Relaxed crystal structures

VF4 (Pmna), relaxed in r2SCAN+rVV10:
{"group": "Pmna", "cell": {"a": 5.503, "b": 4.813, "c": 4.568}, "sites": [["V", "2a", 0, 0, 0], ["F", "4g", 0.25, 0.1492, 0.25], ["F", "4h", 0, 0.3003, 0.7928]]}

CsV2F6 (Imma), relaxed in r2SCAN+rVV10:
{"group": "Imma", "cell": {"a": 7.328, "b": 7.418, "c": 10.384}, "sites": [["Cs", "4e", 0, 0.25, 0.6284], ["V", "4a", 0, 0, 0], ["V", "4c", 0.25, 0.25, 0.25], ["F", "4e", 0, 0.25, 0.9299], ["F", "4e", 0, 0.25, 0.3232], ["F", "16j", 0.1921, 0.0518, 0.127]]}

VMoF6 (R-3), relaxed in r2SCAN+rVV10:
{"group": "R-3", "cell": {"a": 4.998, "c": 13.951}, "sites": [["V", "3a", 0, 0, 0], ["Mo", "3b", 0, 0, 0.5], ["F", "18f", 0.0147, 0.3219, 0.082]]}

TiVF6 (R-3), relaxed in r2SCAN+rVV10:
{"group": "R-3", "cell": {"a": 5.077, "c": 13.65}, "sites": [["V", "3a", 0, 0, 0], ["Ti", "3b", 0, 0, 0.5], ["F", "18f", 0.0543, 0.3423, 0.0859]]}

KV2F6 (Ima2), relaxed in r2SCAN+rVV10:
{"group": "Ima2", "cell": {"a": 7.34, "b": 10.27, "c": 7.402}, "sites": [["K", "4b", 0.25, 0.4032, 0.07], ["V", "4a", 0, 0, -0.0196], ["V", "4b", 0.25, 0.7483, 0.7283], ["F", "4b", 0.25, 0.6766, -0.0207], ["F", "4b", 0.25, 0.0757, -0.0318], ["F", "8c", 0.4395, 0.8805, 0.7751], ["F", "8c", 0.443, 0.8765, 0.1776]]}

V2F5 (C2/c), relaxed in r2SCAN+rVV10:
{"group": "C2/c", "cell": {"a": 7.288, "b": 7.489, "c": 7.129, "beta": 118.92}, "sites": [["V", "4a", 0, 0, 0], ["V", "4b", 0, 0.5, 0], ["F", "4e", 0, 0.0941, 0.25], ["F", "8f", 0.3093, -0.0281, 0.1588], ["F", "8f", 0.0308, 0.2456, -0.0511]]}

ZrVF6 (R-3), relaxed in r2SCAN+rVV10:
{"group": "R-3", "cell": {"a": 5.207, "c": 14.416}, "sites": [["V", "3a", 0, 0, 0], ["Zr", "3b", 0, 0, 0.5], ["F", "18f", 0.0395, 0.335, 0.0849]]}
